Relaxed surfaces of Ir3La13O24 (R-3)

Miller indices refer to the conventional cell with roughly a = 10.4 Å, c = 20.6 Å. A slab's termination, or an adsorbate's site, needn't be the most stable one. Unless it was free, the lattice is the bulk crystal's, which may come from another functional.

A (3-2-12) slab (12 Ir, 52 La and 96 O atoms), relaxed in r2SCAN:
160
Lattice="13.8272 0 0 4.2081 14.3781 0 0 0 28.6461" pbc="T T F"
O 8.739 10.582 7.57
Ir 7.722 11.78 8.424
O 12.181 8.603 8.551
O 5.147 8.316 8.72
O 15.697 10.513 8.711
O 7.847 2.662 8.836
O 11.921 4.491 8.801
O 1.425 2.444 8.856
O 5.789 12.264 8.912
O 12.494 12.649 8.875
O 15.264 6.003 9.025
O 5.407 4.196 9.085
O 8.441 6.35 9.071
La 9.923 8.762 9.053
La 2.981 4.106 9.222
La 2.833 8.481 9.197
La 9.659 4.278 9.265
La 12.932 6.576 9.341
La 6.104 6.354 9.442
La 13.433 10.584 9.39
La 12.991 2.455 9.479
La 2.235 0.353 9.643
La 10.327 12.725 9.601
La 9.205 0.288 9.71
Ir 6.191 2.443 9.728
La 17.148 12.264 9.654
La 6.095 10.003 9.959
O 13.782 0.214 10.091
O 4.061 2.019 10.127
O 10.63 2.187 10.09
O 7.913 12.876 10.067
O 6.901 0.539 10.222
O 10.799 10.504 10.227
O 15.075 13.084 10.187
O 3.629 6.489 10.463
O 10.598 6.944 10.527
O 14.696 8.157 10.525
O 7.922 8.485 10.638
O 3.885 10.103 10.741
Ir 15.46 6.27 11.068
Ir 8.646 6.592 11.129
O 2.364 4.373 11.52
O 9.435 4.658 11.595
O 13.439 6.043 11.648
O 6.105 2.612 11.726
O 13.078 2.532 11.779
O 6.608 6.371 11.78
O 13.444 10.756 11.809
O 10.233 12.753 12.027
O 17.339 12.468 12.117
O 9.199 0.111 12.244
O 2.297 0.213 12.216
O 6.207 10.822 12.212
La 3.777 2.603 12.424
La 14.918 12.506 12.437
La 10.706 2.569 12.492
La 7.861 12.543 12.524
La 13.769 0.338 12.578
La 6.837 0.496 12.636
La 11.143 10.572 12.602
La 11.266 6.363 12.821
La 4.165 6.491 12.823
La 14.435 8.675 12.796
Ir 4.196 10.579 12.758
La 7.298 4.349 12.881
La 14.21 4.229 13.039
La 7.331 8.709 13.01
O 15.632 6.522 13.196
O 8.896 6.794 13.214
O 12.126 8.496 13.344
O 4.927 8.685 13.313
O 16.015 10.362 13.304
O 8.847 10.464 13.451
O 4.92 4.371 13.603
O 11.466 0.597 13.658
O 4.537 0.676 13.678
O 1.772 2.312 13.833
O 8.635 2.263 13.753
O 11.798 4.205 13.832
Ir 2.553 0.44 14.333
Ir 9.471 0.377 14.313
O 4.434 10.99 14.814
O 14.459 12.882 14.813
O 7.596 12.931 14.893
O 7.486 0.14 14.968
O 0.557 0.22 14.988
O 11.312 10.823 15.043
O 7.385 4.731 15.195
O 14.044 4.833 15.342
O 11.305 6.51 15.334
O 4.105 6.699 15.303
O 7.336 8.401 15.432
O 14.427 8.673 15.45
La 8.9 6.486 15.636
La 15.848 10.966 15.607
La 15.624 6.52 15.85
La 12.067 8.704 15.823
La 4.966 8.831 15.825
La 8.934 10.845 15.765
Ir 12.035 4.616 15.888
La 5.186 0.321 16.01
La 5.088 4.623 16.044
La 12.082 0.478 16.068
La 8.37 2.652 16.122
La 1.313 2.689 16.209
La 5.526 12.626 16.154
La 12.455 12.592 16.222
O 9.726 0.604 16.43
O 2.824 0.706 16.402
O 10.024 4.373 16.434
O 12.72 2.727 16.53
O 5.998 2.442 16.619
O 2.788 4.439 16.838
O 9.624 8.824 16.866
O 10.127 12.582 16.92
O 16.981 12.663 16.867
O 2.792 9.152 16.998
O 6.796 10.536 17.051
O 13.867 10.822 17.126
Ir 7.585 8.603 17.517
Ir 14.598 8.925 17.578
O 12.347 5.092 17.905
O 8.31 6.71 18.008
O 15.363 7.038 18.121
O 5.634 8.25 18.119
O 12.602 8.706 18.183
O 5.123 0.277 18.424
O 5.432 4.691 18.419
O 1.157 2.111 18.459
O 12.171 13.176 18.519
O 12.069 0.602 18.555
O 8.318 2.319 18.579
O 5.602 13.007 18.556
La 10.136 5.191 18.687
La 2.819 0.528 18.936
Ir 10.04 12.752 18.918
La 9.788 0.464 19.003
La 5.905 2.47 19.045
La 12.911 2.931 18.992
La 10.128 8.841 19.204
La 17.068 12.739 19.167
La 2.798 4.611 19.256
La 3.3 8.619 19.305
La 13.399 6.714 19.449
La 6.573 10.917 19.381
La 13.25 11.088 19.424
La 6.309 6.433 19.594
O 7.791 8.845 19.575
O 14.795 9.192 19.621
O 10.824 10.998 19.561
O 10.443 2.93 19.734
O 3.737 2.546 19.771
O 4.311 10.704 19.846
O 8.385 12.533 19.81
O 14.806 12.751 19.79
O 14.361 4.682 19.936
O 11.085 6.878 19.926
O 4.05 6.591 20.095
Ir 8.51 3.415 20.222
O 7.492 4.613 21.076

A (3-2-12) slab (12 Ir, 52 La and 96 O atoms), relaxed in r2SCAN:
160
Lattice="13.8272 0 0 4.2081 14.3781 0 0 0 28.6461" pbc="T T F"
O 8.815 10.627 7.594
Ir 7.732 11.779 8.448
O 12.186 8.606 8.551
O 5.146 8.311 8.716
O 15.702 10.511 8.713
O 1.42 2.444 8.849
O 7.852 2.662 8.848
O 11.921 4.491 8.8
O 5.777 12.261 8.935
O 12.5 12.649 8.878
O 15.261 6.006 9.025
La 9.925 8.775 9.049
O 5.405 4.191 9.068
O 8.437 6.348 9.072
La 2.974 4.103 9.217
La 2.832 8.478 9.197
La 9.658 4.278 9.265
La 12.929 6.577 9.341
La 6.101 6.35 9.44
La 13.436 10.583 9.393
La 12.99 2.454 9.478
La 2.234 0.343 9.635
La 10.327 12.718 9.598
La 9.203 0.288 9.711
Ir 6.186 2.448 9.73
La 17.155 12.262 9.656
La 6.097 10.005 9.951
O 13.78 0.215 10.097
O 4.055 2.03 10.124
O 10.631 2.187 10.092
O 7.917 12.896 10.083
O 6.896 0.54 10.222
O 10.813 10.502 10.234
O 15.079 13.086 10.193
O 3.629 6.485 10.462
O 10.597 6.944 10.526
O 14.696 8.158 10.527
O 7.926 8.485 10.638
O 3.884 10.096 10.75
Ir 15.459 6.27 11.068
Ir 8.646 6.592 11.129
O 2.36 4.372 11.517
O 9.436 4.658 11.596
O 13.438 6.045 11.649
O 6.109 2.61 11.724
O 13.077 2.535 11.78
O 6.606 6.371 11.779
O 13.449 10.755 11.816
O 10.236 12.75 12.029
O 17.348 12.461 12.126
O 9.199 0.108 12.244
O 2.297 0.214 12.217
O 6.201 10.822 12.214
La 3.775 2.6 12.42
La 14.921 12.507 12.437
La 10.704 2.567 12.492
La 7.862 12.544 12.522
La 13.771 0.342 12.578
La 6.837 0.492 12.635
La 11.145 10.574 12.606
La 11.264 6.364 12.818
La 4.164 6.488 12.821
La 14.433 8.673 12.797
Ir 4.198 10.576 12.76
La 7.3 4.351 12.882
La 14.211 4.229 13.038
La 7.331 8.709 13.007
O 15.632 6.52 13.196
O 8.895 6.794 13.215
O 12.125 8.495 13.346
O 4.92 8.689 13.31
O 16.023 10.356 13.304
O 8.846 10.462 13.451
O 4.921 4.371 13.598
O 11.466 0.595 13.657
O 4.537 0.677 13.677
O 1.772 2.314 13.831
O 8.635 2.262 13.752
O 11.795 4.205 13.836
Ir 2.553 0.441 14.334
Ir 9.47 0.375 14.312
O 4.436 10.99 14.81
O 14.46 12.881 14.815
O 7.596 12.933 14.894
O 7.486 0.14 14.969
O 0.558 0.221 14.989
O 11.311 10.824 15.049
O 7.386 4.733 15.195
O 14.035 4.839 15.342
O 11.311 6.506 15.336
O 4.106 6.7 15.3
O 7.336 8.401 15.431
O 14.426 8.675 15.45
La 8.901 6.486 15.639
La 15.848 10.965 15.608
La 15.626 6.522 15.849
La 12.068 8.706 15.826
La 4.967 8.831 15.828
La 8.931 10.844 15.764
Ir 12.034 4.618 15.886
La 5.186 0.324 16.011
La 5.086 4.621 16.04
La 12.08 0.474 16.068
La 8.369 2.65 16.124
La 1.311 2.688 16.209
La 5.527 12.628 16.155
La 12.457 12.595 16.226
O 9.726 0.602 16.429
O 2.824 0.708 16.402
O 10.03 4.373 16.432
O 12.711 2.733 16.52
O 5.996 2.445 16.617
O 2.783 4.44 16.831
O 9.625 8.824 16.867
O 10.123 12.584 16.922
O 16.982 12.66 16.866
O 2.793 9.15 16.997
O 6.795 10.537 17.05
O 13.871 10.823 17.129
Ir 7.585 8.603 17.517
Ir 14.6 8.925 17.578
O 12.347 5.099 17.896
O 8.306 6.709 18.008
O 15.363 7.037 18.119
O 5.635 8.251 18.12
O 12.603 8.71 18.184
O 5.127 0.277 18.424
O 5.419 4.692 18.412
O 12.071 0.601 18.549
O 1.152 2.109 18.453
O 12.177 13.165 18.522
O 8.314 2.298 18.563
O 5.601 13.007 18.554
La 10.134 5.19 18.695
La 2.82 0.528 18.935
Ir 10.045 12.747 18.916
La 9.79 0.474 19.011
La 5.904 2.476 19.048
La 12.904 2.933 18.99
La 10.13 8.844 19.206
La 17.069 12.74 19.168
La 2.796 4.611 19.253
La 3.303 8.617 19.305
La 13.399 6.716 19.449
La 6.573 10.917 19.381
La 13.258 11.092 19.429
La 6.307 6.419 19.597
O 7.794 8.846 19.574
O 14.798 9.189 19.621
O 10.827 11.004 19.578
O 10.454 2.934 19.711
O 3.732 2.546 19.768
O 4.31 10.704 19.846
O 8.38 12.533 19.798
O 14.811 12.751 19.797
O 14.357 4.684 19.933
O 11.086 6.884 19.93
O 4.046 6.589 20.095
Ir 8.5 3.416 20.198
O 7.416 4.568 21.052

A (3-2-12) slab (12 Ir, 52 La and 96 O atoms), relaxed in r2SCAN:
160
Lattice="13.8272 0 0 4.2081 14.3781 0 0 0 28.4803" pbc="T T F"
O 3.744 2.266 7.889
O 4.271 14.364 8.37
O 10.597 2.26 8.487
Ir 2.77 3.673 8.478
O 7.135 0.264 8.686
O 7.41 4.198 8.743
O 4.111 10.397 8.65
O 7.473 8.455 8.803
O 13.884 8.654 8.8
La 11.606 0.231 8.942
O 14.676 4.149 8.977
O 7.436 11.945 8.98
O 14.441 12.368 8.984
La 9.031 10.126 9.141
La 4.894 0.338 9.207
O 11.495 10.315 9.187
La 15.67 10.31 9.205
La 5.109 12.399 9.217
La 8.504 2.257 9.428
La 5.215 8.411 9.411
La 12.139 12.596 9.41
La 11.935 4.032 9.531
La 1.107 1.658 9.559
La 8.381 6.299 9.586
La 15.008 6.531 9.588
La 5.422 4.126 9.731
Ir 12.156 8.453 9.65
O 3.082 5.075 9.813
O 12.697 6.435 9.994
O 2.782 8.237 10.047
O 10.079 8.078 10.055
O 9.793 4.458 10.178
O 6.106 6.321 10.208
O 12.753 1.901 10.267
O 9.654 12.668 10.307
O 16.636 12.784 10.444
O 6.876 14.252 10.37
O 9.79 0.12 10.577
O 5.543 1.903 10.673
Ir 7.662 12.376 10.966
Ir 14.676 12.585 11.071
O 8.417 10.488 11.439
O 15.428 10.654 11.545
O 12.096 8.576 11.641
O 5.662 12.094 11.553
O 5.281 8.628 11.711
O 12.63 12.452 11.735
O 1.405 2.362 11.85
O 8.012 2.52 11.906
O 12.032 4.281 11.935
O 15.145 6.097 12.057
La 2.867 4.165 12.239
O 5.319 4.243 12.156
O 8.357 6.314 12.245
La 2.887 8.624 12.408
La 9.775 8.652 12.365
La 9.626 4.199 12.51
La 12.774 6.437 12.484
La 12.908 2.182 12.644
Ir 6.004 2.303 12.633
La 6.014 6.482 12.603
La 13.297 10.359 12.741
La 10.174 12.562 12.699
La 2.438 0.333 12.756
La 9.071 0.419 12.84
La 17.279 12.393 12.764
La 6.411 10.298 12.977
O 7.823 12.601 13.115
O 14.953 12.877 13.128
O 6.671 0.393 13.161
O 4.001 2.071 13.208
O 0.131 0.121 13.316
O 10.6 2.136 13.444
O 3.607 6.599 13.474
O 10.935 10.438 13.458
O 14.61 8.247 13.576
O 10.584 6.781 13.679
O 3.957 10.251 13.773
O 7.81 8.423 13.88
Ir 15.432 6.371 14.125
Ir 8.615 6.536 14.355
O 2.41 4.485 14.6
O 6.263 2.657 14.708
O 13.463 6.127 14.802
O 9.437 4.661 14.905
O 13.112 2.469 15.023
O 6.613 6.308 15.006
O 13.447 10.771 15.037
O 10.089 12.786 15.165
O 6.219 10.836 15.272
O 17.376 12.515 15.319
O 9.094 0.03 15.353
O 2.397 0.307 15.365
La 3.809 2.61 15.504
La 14.976 12.489 15.641
La 6.768 0.515 15.716
La 10.75 2.549 15.74
La 7.782 12.574 15.724
La 13.873 0.345 15.781
Ir 4.216 10.604 15.847
La 11.139 10.725 15.837
La 4.206 6.425 15.878
La 11.273 6.47 15.996
La 14.421 8.708 15.97
La 7.333 4.283 16.073
La 14.272 4.255 16.116
O 15.69 6.593 16.235
La 7.353 8.742 16.241
O 4.901 8.664 16.325
O 8.902 6.811 16.423
O 12.015 8.626 16.545
O 16.035 10.388 16.575
O 8.815 10.545 16.63
O 11.417 0.456 16.745
O 4.939 4.279 16.769
O 11.951 4.332 16.84
O 4.558 0.814 16.927
O 8.619 2.253 16.935
O 1.803 2.42 17.042
Ir 9.371 0.322 17.409
Ir 2.557 0.531 17.514
O 4.677 11.005 17.807
O 14.257 12.788 17.904
O 7.411 0.124 18.037
O 7.552 13.033 18.11
O 0.566 0.24 18.173
O 11.294 11.007 18.214
O 4.113 6.586 18.272
O 14.254 8.45 18.302
O 7.438 4.671 18.433
O 13.968 4.829 18.425
O 11.349 6.472 18.487
O 7.138 7.832 18.667
La 4.797 8.781 18.749
Ir 11.891 4.455 18.83
La 9.039 6.377 18.893
La 15.666 6.609 18.894
La 12.112 8.876 18.949
La 9.112 11.25 18.921
La 11.908 0.311 19.071
La 5.005 4.497 19.07
La 15.543 10.651 19.052
La 5.11 0.508 19.264
La 8.377 2.598 19.276
O 12.552 2.592 19.293
La 1.189 2.782 19.34
La 5.326 12.57 19.274
O 9.606 0.539 19.496
O 2.784 0.962 19.501
O 9.371 8.759 19.503
La 12.441 12.677 19.538
O 10.163 4.253 19.681
O 2.747 4.453 19.677
O 2.809 8.709 19.737
O 6.109 2.51 19.83
O 16.912 12.643 19.794
Ir 7.45 9.235 20.002
O 13.45 10.648 19.993
O 10.157 12.922 20.111
O 6.476 10.641 20.591

A (3-2-12) slab (12 Ir, 52 La and 96 O atoms), relaxed in r2SCAN:
160
Lattice="13.8272 0 0 4.2081 14.3781 0 0 0 28.4803" pbc="T T F"
O 4.022 2.436 7.923
O 4.266 14.371 8.373
O 10.598 2.261 8.486
Ir 2.793 3.658 8.51
O 7.144 0.271 8.686
O 7.433 4.207 8.744
O 4.106 10.401 8.654
O 7.474 8.458 8.807
O 13.872 8.649 8.787
La 11.604 0.23 8.941
O 14.644 4.134 8.963
O 7.431 11.944 8.978
O 14.44 12.363 8.985
La 9.027 10.129 9.137
La 4.904 0.373 9.196
O 11.499 10.314 9.189
La 15.666 10.298 9.199
La 5.106 12.407 9.217
La 8.514 2.266 9.43
La 5.214 8.409 9.406
La 12.137 12.606 9.409
La 11.943 4.031 9.533
La 1.088 1.677 9.576
La 8.378 6.293 9.587
La 15.01 6.489 9.57
Ir 12.158 8.457 9.649
La 5.423 4.107 9.704
O 3.071 5.046 9.878
O 12.706 6.446 10.002
O 10.088 8.081 10.049
O 2.776 8.222 10.035
O 9.798 4.456 10.187
O 6.097 6.317 10.198
O 12.735 1.899 10.283
O 9.653 12.683 10.299
O 16.634 12.787 10.445
O 6.884 14.264 10.365
O 9.786 0.118 10.576
O 5.574 1.897 10.697
Ir 7.664 12.384 10.961
Ir 14.675 12.584 11.07
O 8.419 10.493 11.434
O 15.428 10.651 11.539
O 12.096 8.578 11.638
O 5.662 12.102 11.554
O 5.277 8.63 11.706
O 12.628 12.453 11.734
O 1.4 2.361 11.87
O 8.009 2.53 11.93
O 12.04 4.285 11.942
O 15.149 6.089 12.065
La 2.875 4.162 12.245
O 5.331 4.228 12.161
O 8.354 6.313 12.238
La 2.882 8.611 12.396
La 9.774 8.652 12.359
La 9.636 4.209 12.516
La 12.784 6.441 12.487
Ir 6.014 2.303 12.644
La 6.01 6.476 12.594
La 12.908 2.185 12.656
La 13.298 10.36 12.735
La 10.174 12.565 12.692
La 2.433 0.328 12.755
La 9.077 0.42 12.842
La 17.278 12.39 12.76
La 6.413 10.299 12.968
O 7.827 12.604 13.112
O 14.952 12.875 13.128
O 6.675 0.402 13.164
O 4.019 2.056 13.215
O 0.126 0.116 13.322
O 10.601 2.138 13.449
O 10.934 10.442 13.446
O 3.609 6.596 13.478
O 14.611 8.242 13.571
O 10.582 6.779 13.671
O 3.95 10.243 13.775
O 7.804 8.422 13.864
Ir 15.436 6.368 14.131
Ir 8.611 6.539 14.349
O 2.416 4.486 14.616
O 6.27 2.665 14.705
O 13.465 6.128 14.809
O 9.436 4.665 14.909
O 13.113 2.466 15.034
O 6.61 6.311 15.002
O 13.446 10.769 15.031
O 10.094 12.791 15.158
O 6.201 10.851 15.265
O 17.371 12.506 15.317
O 9.095 0.032 15.353
O 2.393 0.303 15.368
La 3.807 2.609 15.512
La 14.97 12.487 15.638
La 6.769 0.518 15.72
La 10.749 2.547 15.745
La 7.787 12.579 15.725
La 13.873 0.342 15.788
Ir 4.206 10.604 15.837
La 11.139 10.723 15.824
La 4.209 6.431 15.886
La 11.263 6.466 15.994
La 14.41 8.698 15.964
La 7.338 4.297 16.085
La 14.273 4.255 16.121
O 15.693 6.594 16.243
La 7.345 8.746 16.236
O 4.888 8.679 16.319
O 8.898 6.818 16.416
O 12.007 8.622 16.538
O 16.038 10.377 16.55
O 8.82 10.546 16.61
O 11.419 0.455 16.746
O 4.943 4.277 16.775
O 11.951 4.33 16.842
O 4.558 0.805 16.927
O 8.619 2.257 16.941
O 1.801 2.414 17.046
Ir 9.372 0.323 17.411
Ir 2.555 0.523 17.519
O 4.645 11.011 17.784
O 14.261 12.789 17.904
O 7.412 0.12 18.035
O 7.544 13.021 18.115
O 0.567 0.224 18.181
O 11.312 11.009 18.197
O 4.122 6.591 18.282
O 14.249 8.451 18.293
O 7.443 4.685 18.445
O 13.959 4.826 18.431
O 11.341 6.461 18.478
O 7.148 7.861 18.603
Ir 11.889 4.45 18.832
La 4.797 8.8 18.776
La 9.037 6.418 18.91
La 15.669 6.615 18.893
La 12.104 8.876 18.947
La 9.132 11.23 18.904
La 15.533 10.642 19.05
La 11.91 0.302 19.071
La 5.006 4.499 19.075
La 5.114 0.501 19.264
La 8.381 2.609 19.281
O 12.548 2.593 19.291
La 1.193 2.778 19.344
La 5.316 12.534 19.284
O 9.607 0.544 19.495
O 2.789 0.964 19.502
O 9.403 8.773 19.517
La 12.443 12.678 19.54
O 10.175 4.258 19.693
O 2.746 4.449 19.673
O 2.786 8.7 19.736
O 6.114 2.507 19.826
O 16.903 12.636 19.795
Ir 7.427 9.25 19.971
O 13.449 10.646 19.995
O 10.162 12.915 20.108
O 6.198 10.471 20.557

A (0001) slab (6 Ir, 26 La and 48 O atoms), relaxed in r2SCAN with the first 33 atoms held:
80
Lattice="10.3954 0 0 -5.1977 9.0027 0 0 0 28.81" pbc="T T F"
La 7.994 0.41 12.159
La 1.555 1.874 12.159
La 6.043 6.718 12.159
La 5.198 3.001 12.279
La -1.555 4.127 12.399
La 2.401 5.592 12.399
La -0.846 8.286 12.399
O -0.693 1.768 13.16
O 4.013 7.518 13.16
O -3.32 8.719 13.16
O 5.965 0.932 13.284
O 3.022 3.371 13.284
O 6.606 4.7 13.284
Ir 0 0 14.127
O -1.219 4.587 14.683
O 1.835 5.654 14.683
O -0.616 7.765 14.683
O 8.585 0.259 15.134
O 1.129 1.439 15.134
O 5.879 7.305 15.134
La 6.151 0.512 15.605
La 2.565 3.42 15.605
La 6.877 5.071 15.605
Ir 0 6.002 15.711
La -0.953 2.489 15.816
La 3.519 6.933 15.816
La -2.565 8.584 15.816
O 4.068 1.562 16.287
O 7.008 2.742 16.287
O 4.516 4.698 16.287
O 0.616 4.239 16.738
O -1.835 6.35 16.738
O 1.219 7.417 16.738
O -0.625 1.701 8.009
O 4.037 7.611 8.009
O -3.412 8.693 8.009
O 6.004 1.13 8.468
O 3.174 3.238 8.468
O 6.415 4.635 8.468
La 0.892 3.398 8.809
La -2.701 6.531 8.809
La 1.809 8.077 8.809
Ir 0 0 8.899
La 3.658 1.024 8.905
La 7.679 2.656 8.905
La 4.255 5.322 8.905
O -1.127 4.64 9.335
O 1.742 5.706 9.335
O -0.615 7.658 9.335
O 8.643 0.325 9.961
O 1.157 1.355 9.961
O 5.793 7.323 9.961
Ir 0 6.002 10.402
O 3.807 1.285 11.263
O 7.38 2.654 11.263
O 4.407 5.064 11.263
O 0.687 4.195 11.363
O -1.909 6.31 11.363
O 1.221 7.501 11.363
Ir 5.198 3.001 17.309
O -0.734 2.059 18.146
O 3.781 7.338 18.146
O -3.048 8.609 18.146
O 5.878 1.284 18.331
O 3.37 3.27 18.331
O 6.345 4.449 18.331
La 0.919 3.661 19.004
La -2.487 6.376 19.004
La 1.568 7.968 19.004
La 3.552 1.023 19.227
La 7.733 2.565 19.227
La 4.308 5.415 19.227
La 0 0 19.413
O 8.164 0.501 20.06
O 1.549 1.682 20.06
O -1.212 4.457 20.088
O 1.943 5.725 20.088
O 5.88 6.82 20.06
O -0.732 7.823 20.088
Ir 0 6.002 20.545

A (3-2-18) slab (15 Ir, 65 La and 120 O atoms), relaxed in r2SCAN with the first 44 atoms held:
200
Lattice="13.8272 0 0 1.8037 22.6303 0 0 0 24.6588" pbc="T T F"
O 12.735 7.399 10.589
O 11.037 4.726 10.681
O 2.19 12.402 11.925
O 14.319 9.729 12.018
O 11.659 1.078 12.071
O 7.036 4.783 12.087
La 9.234 20.25 12.081
O 11.631 21.043 12.076
O 5.001 1.285 12.168
O 9.545 7.675 12.25
Ir 14.043 11.789 12.224
O 9.014 12.531 12.196
La 4.363 13.595 12.175
O 4.326 16.119 12.223
La 6.709 16.386 12.171
La 13.808 16.52 12.21
La 2.319 20.031 12.157
O 4.687 20.733 12.218
La 2.706 0.519 12.329
Ir 9.619 0.519 12.329
O 13.759 4.929 12.288
O 7.232 9.767 12.276
La 9.603 10.143 12.334
La 11.439 13.525 12.325
O 2.528 2.935 12.44
La 7.234 7.148 12.449
O 2.889 7.549 12.436
Ir 6.999 11.879 12.435
O 13.81 13.901 12.383
O 11.497 15.993 12.409
O 7.283 18.739 12.371
La 4.895 3.637 12.502
La 14.333 7.282 12.488
La 2.852 10.073 12.484
O 12.028 11.137 12.463
O 2.214 22.383 12.49
O 9.411 2.625 12.583
La 11.808 3.418 12.578
O 6.723 13.939 12.641
O 14.006 18.885 12.571
O 9.382 22.59 12.588
O 5.025 11.266 12.733
O 10.005 18.942 13.978
O 8.307 16.269 14.07
Ir 13.82 21.501 8.041
O 2.02 22.08 7.978
La 2.304 0.599 8.104
O 5.781 5.611 8.15
O 2.679 7.634 8.113
O 14.191 19.364 8.071
La 9.417 0.512 8.243
O 11.756 0.949 8.23
O 2.649 2.978 8.175
La 4.856 3.438 8.206
La 14.276 7.163 8.212
La 7.439 7.497 8.205
O 9.641 8.144 8.162
La 2.743 10.111 8.222
O 4.936 10.912 8.222
O 9.446 17.372 8.197
La 11.766 3.384 8.323
O 11.527 10.809 8.287
O 6.831 14.467 8.277
La 9.52 19.739 8.341
O 11.82 20.879 8.274
O 8.969 22.157 8.271
O 4.739 0.825 8.397
O 9.627 2.971 8.369
O 12.341 5.67 8.437
O 9.237 12.038 8.369
O 2.56 12.43 8.42
La 4.858 13.18 8.445
O 13.567 14.634 8.393
La 7.236 16.727 8.409
La 14.343 16.866 8.45
O 7.196 19.386 8.379
O 14.299 9.342 8.502
La 11.812 13.05 8.506
O 2.809 17.242 8.455
La 2.584 19.783 8.524
Ir 9.631 10.229 8.643
O 4.977 21.065 8.618
Ir 6.992 21.503 8.574
O 7.71 9.654 8.965
O 6.471 3.187 9.934
O 8.198 5.951 9.851
La 1.396 13.698 9.919
La 8.249 13.522 10
O 3.777 14.588 10.013
O 5.602 17.172 10.037
Ir 6.262 5.273 10.119
O 1.186 5.984 10.114
La 3.576 6.997 10.131
La 10.422 7.015 10.08
La 12.779 9.919 10.137
O 10.641 14.161 10.093
O 12.842 17.418 10.1
O 1.674 1.129 10.191
O 13.217 3.211 10.176
O 4.212 4.611 10.22
La 5.867 10.088 10.238
La 10.532 16.651 10.207
La 13.167 0.446 10.306
La 1.762 3.587 10.324
O 5.985 7.382 10.251
O 3.541 9.439 10.304
O 10.437 9.399 10.262
O 13.228 12.28 10.341
Ir 3.583 16.662 10.274
La 12.781 19.809 10.261
O 15.098 20.708 10.34
O 7.865 20.966 10.275
O 8.916 1.014 10.423
Ir 13.025 5.322 10.382
O 8.227 15.919 10.421
O 10.361 19.059 10.379
La 6.493 0.748 10.454
La 8.791 3.59 10.504
O 1.58 16.123 10.518
O 3.434 18.723 10.528
La 5.774 19.521 10.456
O 6.124 12.427 10.557
O 3.78 4.946 14.131
O 5.635 7.545 14.141
O 1.091 11.241 14.102
O 10.322 0.024 14.236
La 12.745 0.29 14.204
La 1.441 4.147 14.203
O 12.814 7.749 14.238
La 12.251 20.078 14.155
O 5.944 2.96 14.319
O 10.681 4.609 14.279
O 7.814 11.388 14.318
Ir 8.016 18.346 14.276
La 5.452 20.081 14.334
La 6.071 0.592 14.353
O 13.177 2.703 14.384
La 8.261 3.859 14.398
Ir 3.632 7.006 14.385
La 1.347 13.58 14.421
O 3.673 14.229 14.355
O 10.604 14.27 14.397
O 15.057 16.286 14.408
O 3.003 19.057 14.439
La 10.51 7.017 14.452
La 8.263 13.749 14.522
La 3.639 16.672 14.528
O 6.028 17.684 14.545
Ir 14.78 18.395 14.54
O 7.825 20.457 14.483
O 5.541 22.539 14.468
O 8.2 6.25 14.559
O 1.613 6.496 14.622
O 3.437 9.08 14.646
O 10.401 9.507 14.566
La 10.62 16.653 14.579
La 5.819 9.97 14.74
La 12.793 10.146 14.659
O 14.571 20.481 14.725
O 12.844 17.717 14.808
O 13.332 14.014 15.693
O 2.237 2.604 16.041
Ir 11.411 13.439 16.016
Ir 0.222 2.165 16.085
La 4.631 3.886 16.134
O 4.406 6.426 16.204
La 6.699 6.802 16.209
La 13.806 6.941 16.249
La 2.357 10.488 16.214
La 9.23 10.618 16.153
O 4.655 11.238 16.239
O 6.743 14.326 16.157
O 8.701 17.998 16.222
O 0.672 0.212 16.261
La 11.522 3.929 16.318
O 13.846 4.282 16.28
O 7.475 9.034 16.266
O 11.805 11.63 16.29
La 9.276 20.284 16.336
O 11.415 20.697 16.29
O 7.482 0.089 16.429
La 9.821 0.526 16.416
O 12.073 1.511 16.388
O 9.222 2.789 16.385
O 14.211 9.202 16.382
O 2.279 12.756 16.437
O 9.515 12.859 16.371
La 4.471 13.557 16.437
La 6.766 16.505 16.447
O 11.596 6.296 16.461
O 11.401 15.524 16.497
O 4.536 16.034 16.546
La 13.603 16.171 16.454
O 15.261 18.057 16.509
La 2.359 20.23 16.453
O 4.565 20.691 16.484
La 3.107 0.438 16.555
Ir 7.222 2.167 16.618
O 6.85 4.304 16.588
O 5.195 1.588 16.681

A (11-20) slab (6 Ir, 26 La and 48 O atoms), relaxed in r2SCAN:
80
Lattice="9.1173 0 0 -2.7354 13.5539 0 0 0 26.882" pbc="T T F"
O 6.921 6.699 7.881
La 5.168 5.375 8.531
La 6.194 8.814 8.537
O -0.982 10.719 9.059
O 0.309 3.888 9.154
O 4.517 7.433 9.281
La -2.081 12.933 9.347
La -0.405 6.023 9.362
O 2.591 0.521 9.451
O 6.677 4.01 9.669
O 1.537 7.198 9.661
O 5.579 10.77 9.715
La 1.037 9.517 9.871
La 2.138 2.784 10.03
O 3.62 4.759 10.109
O 8.783 1.396 10.179
O -1.459 8.335 10.222
O 2.347 11.334 10.177
Ir 8.342 3.355 10.836
Ir 3.241 6.797 10.84
La 1.749 13.447 10.84
Ir -1.866 10.283 10.884
O 7.942 5.352 11.541
O 2.862 8.759 11.463
O -2.232 12.254 11.53
O 3.96 2.17 11.56
La 4.188 10.705 11.611
La 5.459 3.986 11.756
O 0.927 2.832 12.04
O -0.139 9.862 11.958
O 4.92 6.313 12.068
O 3.712 12.979 12.212
La 6.875 7.547 12.437
La 8.423 0.723 12.537
O 2.151 6.331 12.626
O 7.409 2.886 12.687
O 6.3 9.86 12.761
O 0.847 13.147 12.95
La 0.399 4.904 13.25
La 1.424 8.654 13.362
La -0.969 11.677 13.52
La 2.792 1.872 13.632
O -0.392 7.184 13.932
O 3.272 10.471 14.121
O 4.899 3.891 14.195
O 1.04 0.446 14.256
La 3.885 6.054 14.345
La 2.698 12.784 14.445
O 5.861 7.352 14.67
O 7.388 0.464 14.814
O 2.264 3.945 14.842
O 0.594 10.468 14.924
La 6.849 2.791 15.126
O 4.366 1.425 15.341
O -0.769 4.607 15.322
La 5.385 9.626 15.271
O 2.687 8.077 15.352
O 6.711 11.571 15.419
Ir 3.966 3.422 16.046
La -1.293 6.884 16.042
Ir 2.322 10.048 15.998
Ir 6.332 13.534 16.042
O 3.525 5.381 16.703
O 7.225 8.997 16.705
O 1.914 11.996 16.66
O 8.688 2.017 16.773
La 1.053 3.993 16.852
La -0.582 10.814 17.011
O 5.632 2.767 17.213
O 3.994 9.561 17.167
O -1.081 13.132 17.221
O 0.6 6.256 17.431
La 3.596 0.754 17.52
La 2.536 7.398 17.535
O 5.056 12.898 17.601
O 2.882 2.889 17.728
O 1.438 9.612 17.823
La 3.379 11.517 18.345
La 7.14 1.402 18.351
O 5.387 0.078 19.001
